Relaxed structures from a DFT study of gaseous GeOCl; name: chlorooxogermanium

They can include metastable forms and fragments. An ion may have rearranged or come apart. Learned potentials proposed many of the starting structures.

The neutral form of GeOCl (1 Cl, 1 Ge and 1 O atoms, doublet), relaxed in ωB97X-D3(BJ):
3
pbc="F F F"
Ge -0.58 0.326 0.003
O 0.211 0.688 -1.408
Cl 0.369 -1.014 1.404

The cation of GeOCl (1 Cl, 1 Ge and 1 O atoms, charge +1, singlet), relaxed in ωB97X-D3(BJ):
3
pbc="F F F"
Ge -0.01 0.073 -0.118
O -0.129 0.929 -1.451
Cl 0.14 -1.002 1.569

The anion of GeOCl (1 Cl, 1 Ge and 1 O atoms, charge -1, singlet), relaxed in ωB97X-D3(BJ):
3
pbc="F F F"
Ge -0.239 0.344 0.728
O 1.191 0.966 0.163
Cl -0.952 -1.31 -0.891
